Relaxed surfaces of SrInGe4N7 (P63mc)

Miller indices refer to the conventional cell with roughly a = 6.2 Å, c = 10.0 Å. A slab's termination, or an adsorbate's site, needn't be the most stable one. Unless it was free, the lattice is the bulk crystal's, which may come from another functional.

A (0001) slab (16 Ge, 4 In, 28 N and 4 Sr atoms), relaxed in r2SCAN with the first 28 atoms held:
52
Lattice="6.1706 0 0 -3.0853 5.3439 0 0 0 34.7811" pbc="T T F"
In 0 3.563 12.018
Ge 0 0 12.721
N 0 1.72 13.299
Sr 3.085 1.781 13.311
N -1.596 4.484 13.299
N 1.596 4.484 13.299
Ge 0 1.851 15.122
Ge -1.482 4.418 15.122
Ge 1.482 4.418 15.122
N -1.513 2.689 15.723
N 1.513 2.689 15.723
N 0 5.31 15.723
N 0 0 15.813
In 3.085 1.781 17.039
Ge 0 0 17.742
N 1.489 0.86 18.32
N 4.681 0.86 18.32
Sr 0 3.563 18.332
N 3.085 3.624 18.32
Ge 1.603 0.926 20.143
Ge 4.567 0.926 20.143
Ge 3.085 3.493 20.143
N 3.085 0.034 20.744
N 1.572 2.655 20.744
N 4.598 2.655 20.744
N 0 0 20.834
In 0 3.563 22.06
Ge 0 0 22.763
Ge 0 0 7.976
N 1.518 0.876 8.238
N 4.653 0.876 8.238
N 3.085 3.591 8.238
Sr 0 3.563 8.465
Ge 1.61 0.93 10.067
Ge 4.56 0.93 10.067
Ge 3.085 3.485 10.067
N 3.085 0.032 10.69
N 1.57 2.656 10.69
N 4.6 2.656 10.69
N 0 0 10.818
Sr 3.085 1.781 23.172
N 0 1.73 23.338
N -1.587 4.479 23.338
N 1.587 4.479 23.338
Ge 0 1.78 25.18
Ge -1.543 4.454 25.18
Ge 1.543 4.454 25.18
N -1.504 2.694 25.71
N 1.504 2.694 25.71
N 0 5.3 25.71
N 0 0 25.819
In 3.085 1.781 26.677

A (11-20) slab (32 Ge, 8 In, 56 N and 8 Sr atoms), relaxed in r2SCAN with the first 40 atoms held:
104
Lattice="10.0418 0 0 0 10.6879 0 0 0 27.8477" pbc="T T F"
N 2.536 0 12.381
Ge 4.465 0 12.381
N 7.557 0 12.381
Ge 9.485 0 12.381
N 0.022 1.72 12.381
Ge 1.845 1.851 12.381
Sr 5.055 3.563 12.381
In 8.783 3.563 12.381
N 2.446 5.31 12.381
N 7.466 5.378 12.381
Sr 0.034 7.125 12.381
In 3.762 7.125 12.381
Ge 6.866 8.837 12.381
N 5.043 8.968 12.381
N 5.043 0.86 13.871
N 2.446 2.689 13.894
Ge 1.845 4.418 13.863
Ge 6.866 6.27 13.863
N 7.466 7.999 13.894
N 0.022 9.828 13.871
Ge 6.866 0.926 13.984
N 7.466 2.655 13.953
N 0.022 4.484 13.977
N 5.043 6.204 13.977
N 2.446 8.033 13.953
Ge 1.845 9.762 13.984
N 7.466 0.034 15.466
Sr 0.034 1.781 15.466
In 3.762 1.781 15.466
Ge 6.866 3.493 15.466
N 5.043 3.624 15.466
N 2.536 5.344 15.466
Ge 4.465 5.344 15.466
N 7.557 5.344 15.466
Ge 9.485 5.344 15.466
N 0.022 7.064 15.466
Ge 1.845 7.195 15.466
Sr 5.055 8.907 15.466
In 8.783 8.907 15.466
N 2.446 10.654 15.466
N 4.997 0.633 7.795
N 10.018 10.055 7.795
N 7.691 2.577 7.943
N 2.67 8.111 7.943
Ge 6.672 1.088 7.967
Ge 1.651 9.6 7.967
Sr 9.83 1.522 9.224
Sr 4.809 9.166 9.224
N 2.453 0.011 9.297
In 3.874 1.707 9.312
Ge 6.951 3.533 9.288
N 5.076 3.653 9.294
N 0.055 7.035 9.294
Ge 1.93 7.155 9.288
In 8.895 8.981 9.312
N 7.474 10.677 9.297
N 7.585 5.308 9.379
N 2.564 5.38 9.379
Ge 4.358 5.23 9.513
Ge 9.379 5.458 9.513
N 0.08 4.253 10.579
N 5.101 6.435 10.579
Ge 6.885 0.911 10.793
Ge 1.907 4.396 10.841
Ge 6.928 6.292 10.841
Ge 1.864 9.777 10.793
N 5.063 0.847 10.922
N 2.583 2.694 10.891
N 7.376 2.666 10.893
N 2.356 8.021 10.893
N 7.604 7.994 10.891
N 0.042 9.841 10.922
N 0.042 4.497 16.925
N 5.063 6.191 16.925
Ge 6.928 0.948 17.007
N 7.604 2.65 16.957
N 2.356 2.677 16.954
N 2.583 8.038 16.957
N 7.376 8.01 16.954
Ge 1.907 9.74 17.007
Ge 1.864 4.433 17.055
Ge 6.885 6.255 17.055
N 5.101 1.091 17.268
N 0.08 9.597 17.268
Ge 9.379 0.114 18.335
Ge 4.358 10.574 18.335
N 2.564 0.036 18.469
In 8.895 3.637 18.536
In 3.874 7.051 18.536
N 7.585 10.652 18.469
N 0.055 1.691 18.553
Ge 1.93 1.811 18.559
Sr 4.809 3.822 18.624
N 7.474 5.333 18.551
N 2.453 5.355 18.551
Sr 9.83 6.866 18.624
Ge 6.951 8.877 18.559
N 5.076 8.997 18.553
N 2.67 2.767 19.904
Ge 1.651 4.256 19.881
Ge 6.672 6.432 19.881
N 7.691 7.921 19.904
N 10.018 4.711 20.053
N 4.997 5.977 20.053

A (0001) slab (32 Ge, 8 In, 56 N and 8 Sr atoms), relaxed in r2SCAN with the first 64 atoms held:
104
Lattice="6.1706 0 0 0 10.6879 0 0 0 35.4836" pbc="T T F"
In 0 3.563 12.018
In 3.085 8.907 12.018
Ge 0 0 12.721
Ge 3.085 5.344 12.721
N 0 1.72 13.299
Sr 3.085 1.781 13.311
N 1.596 4.484 13.299
N 4.575 4.484 13.299
Sr 0 7.125 13.311
N 3.085 7.064 13.299
N 1.489 9.828 13.299
N 4.681 9.828 13.299
Ge 0 1.851 15.122
Ge 1.482 4.418 15.122
Ge 4.689 4.418 15.122
Ge 3.085 7.195 15.122
Ge 1.603 9.762 15.122
Ge 4.567 9.762 15.122
N 1.513 2.689 15.723
N 4.658 2.689 15.723
N 0 5.31 15.723
N 1.572 8.033 15.723
N 4.598 8.033 15.723
N 3.085 10.654 15.723
N 0 0 15.813
N 3.085 5.344 15.813
In 3.085 1.781 17.039
In 0 7.125 17.039
Ge 0 0 17.742
Ge 3.085 5.344 17.742
N 1.489 0.86 18.32
N 4.681 0.86 18.32
Sr 0 3.563 18.332
N 3.085 3.624 18.32
N 1.596 6.204 18.32
N 4.575 6.204 18.32
Sr 3.085 8.907 18.332
N 0 8.968 18.32
Ge 1.603 0.926 20.143
Ge 4.567 0.926 20.143
Ge 3.085 3.493 20.143
Ge 1.482 6.27 20.143
Ge 4.689 6.27 20.143
Ge 0 8.837 20.143
N 3.085 0.034 20.744
N 1.572 2.655 20.744
N 4.598 2.655 20.744
N 0 5.378 20.744
N 1.513 7.999 20.744
N 4.658 7.999 20.744
N 0 0 20.834
N 3.085 5.344 20.834
In 0 3.563 22.06
In 3.085 8.907 22.06
Ge 0 0 22.763
Ge 3.085 5.344 22.763
N 0 1.72 23.341
N 1.596 4.484 23.341
N 4.575 4.484 23.341
N 3.085 7.064 23.341
N 1.489 9.828 23.341
N 4.681 9.828 23.341
Sr 3.085 1.781 23.353
Sr 0 7.125 23.353
Ge 0 10.677 7.933
N 0 8.907 8.129
N 1.535 0.841 8.227
N 4.636 0.841 8.227
Sr 0 3.535 8.409
N 3.085 4.683 8.404
N 1.877 5.35 8.42
N 4.294 5.35 8.42
Sr 3.085 9.172 8.438
Ge 0 8.8 9.974
Ge 1.604 0.969 10.056
Ge 4.567 0.969 10.056
Ge 3.085 3.606 10.075
Ge 1.53 6.218 10.058
Ge 4.64 6.218 10.058
N 1.544 2.743 10.548
N 4.627 2.743 10.548
N 1.583 8.026 10.495
N 4.587 8.026 10.495
N 3.085 0.123 10.739
N 0 0.021 10.789
N 0 5.506 10.782
N 3.085 5.37 10.894
Ge 1.482 4.393 25.146
Ge 4.688 4.393 25.146
Ge 0 1.765 25.181
Ge 3.085 7.189 25.188
Ge 1.561 9.831 25.211
Ge 4.61 9.831 25.211
N 1.527 2.655 25.638
N 4.643 2.655 25.638
N 0 5.342 25.647
N 1.539 8.03 25.689
N 4.632 8.03 25.689
N 0 0 25.829
N 3.085 0.054 25.75
N 3.085 5.293 25.887
In 3.085 1.94 26.92
In 0 7.103 26.857
Ge 3.085 4.89 27.844

A (10-11) slab (24 Ge, 6 In, 42 N and 6 Sr atoms), relaxed in r2SCAN with the first 29 atoms held:
78
Lattice="6.1706 0 0 3.0853 11.3752 0 0 0 29.1488" pbc="T T F"
Ge 3.085 1.431 12.014
Ge 6.171 9.624 12.418
In 6.171 6.08 12.47
N 1.596 1.537 13.045
N 4.575 1.537 13.045
In 3.085 11.349 13.256
N 4.658 9.76 13.439
N 7.684 9.76 13.439
N 6.171 4.065 13.454
N 3.085 4.161 13.467
N 4.575 6.778 13.885
N 7.766 6.778 13.885
Ge 1.482 3.116 13.959
Ge 4.689 3.116 13.959
Ge 3.085 5.863 14.373
Ge 4.689 8.418 14.684
Ge 7.653 8.418 14.684
Sr 3.085 0.278 15.436
N 6.171 0.239 15.485
N 1.513 2.833 15.768
N 4.658 2.833 15.768
N 6.171 8.529 15.753
N 3.085 8.593 15.825
Ge 6.171 1.91 16.225
Sr 6.171 5.547 16.222
N 3.085 5.566 16.163
Ge 3.085 10.295 16.731
Ge 3.085 7.113 17.135
In 3.085 3.569 17.188
In 3.085 8.277 8.321
Ge 6.171 2.361 8.366
N 1.344 3.711 8.425
N 4.827 3.711 8.425
N 3.085 6.229 8.557
In 3.085 2.451 8.72
N 1.397 1.088 8.751
N 4.774 1.088 8.751
N 6.171 6.548 8.779
Ge 1.481 5.428 9.119
Ge 4.689 5.428 9.119
N 4.701 9.264 9.141
N 7.64 9.264 9.141
Ge 6.171 8.242 9.601
Ge 4.531 10.993 9.851
Ge 7.81 10.993 9.851
N 3.085 2.779 10.858
N 1.563 5.331 11.003
N 4.607 5.331 11.003
N 3.085 10.949 10.988
N 6.171 11.116 11.034
Sr 6.171 2.881 11.148
N 6.171 8.091 11.433
Ge 3.085 4.469 11.495
Sr 3.085 8.079 11.712
N 4.599 10.408 17.735
N 7.743 10.408 17.735
In 6.171 8.792 17.954
N 4.589 7.283 18.149
N 7.752 7.283 18.149
N 6.171 1.644 18.193
N 3.085 1.595 18.296
N 1.499 4.287 18.587
N 4.671 4.287 18.587
Ge 1.594 0.6 18.72
Ge 4.577 0.6 18.72
Ge 6.171 3.392 19.145
Ge 4.584 5.939 19.446
Ge 7.758 5.939 19.446
Sr 3.085 9.189 19.969
N 6.171 6.077 20.428
N 1.505 0.051 20.461
N 4.665 0.051 20.461
N 3.085 6.033 20.502
Sr 3.085 3.259 20.642
N 6.171 8.865 20.609
Ge 6.171 10.657 20.747
N 6.171 3.107 20.949
Ge 6.171 7.43 21.772

A (10-12) slab (24 Ge, 6 In, 42 N and 6 Sr atoms), relaxed in r2SCAN with the first 33 atoms held:
78
Lattice="6.1706 0 0 0 14.6652 0 0 0 28.2653" pbc="T T F"
N 3.085 0.812 12.008
Sr 0 0.865 11.975
Ge 3.085 10.685 12.123
N 1.489 7.518 12.597
N 4.681 7.518 12.597
Ge 0 6.495 12.765
Ge 3.085 13.828 12.765
N 1.572 3.178 13.111
N 4.598 3.178 13.111
N 1.572 10.485 13.134
N 4.598 10.485 13.134
Ge 3.085 2.156 13.247
In 0 12.048 13.472
N 1.596 13.597 13.775
N 4.575 13.597 13.775
Ge 1.603 8.814 13.881
Ge 4.567 8.814 13.881
N 0 5.638 14.364
Sr 3.085 5.601 14.415
In 0 3.418 14.692
N 3.085 8.575 14.929
N 0 1.193 14.976
N 3.085 1.28 15.018
N 0 8.613 15.018
Ge 1.482 0.132 15.148
Ge 4.689 0.132 15.148
Sr 3.085 11.635 15.634
N 0 11.582 15.668
Ge 0 6.79 15.782
N 1.596 3.623 16.256
N 4.575 3.623 16.256
Ge 3.085 2.6 16.424
Ge 0 9.933 16.424
N 0 1.742 7.71
Ge 0 0.224 8.614
Ge 0 2.779 9.152
N 1.474 11.204 9.161
N 4.697 11.204 9.161
Ge 3.085 10.517 9.261
N 1.528 14.397 9.435
N 4.643 14.397 9.435
In 3.085 1.307 9.884
N 1.499 2.887 10.119
N 4.672 2.887 10.119
Ge 1.477 12.711 10.168
Ge 4.694 12.711 10.168
N 3.085 9.335 10.666
Sr 0 9.776 10.824
In 3.085 7.261 11.26
N 0 12.594 11.257
N 0 5.172 11.434
N 3.085 5.159 11.424
N 3.085 12.513 11.352
Ge 1.547 4.119 11.506
Ge 4.624 4.119 11.506
N 1.481 13.921 16.73
N 4.69 13.921 16.73
N 1.52 6.614 16.77
N 4.651 6.614 16.77
Ge 0 12.875 16.969
In 3.085 8.174 17.218
N 1.539 9.788 17.378
N 4.631 9.788 17.378
Ge 1.479 4.958 17.561
Ge 4.692 4.958 17.561
Sr 0 1.992 17.839
N 3.085 1.695 18.039
In 3.085 14.234 18.111
N 0 4.603 18.584
N 0 12.067 18.648
N 3.085 12.097 18.606
Ge 1.564 11.025 18.835
Ge 4.607 11.025 18.835
Sr 0 7.86 19.204
N 3.085 7.419 19.358
Ge 3.085 8.986 20.208
N 1.501 9.825 20.213
N 4.67 9.825 20.213
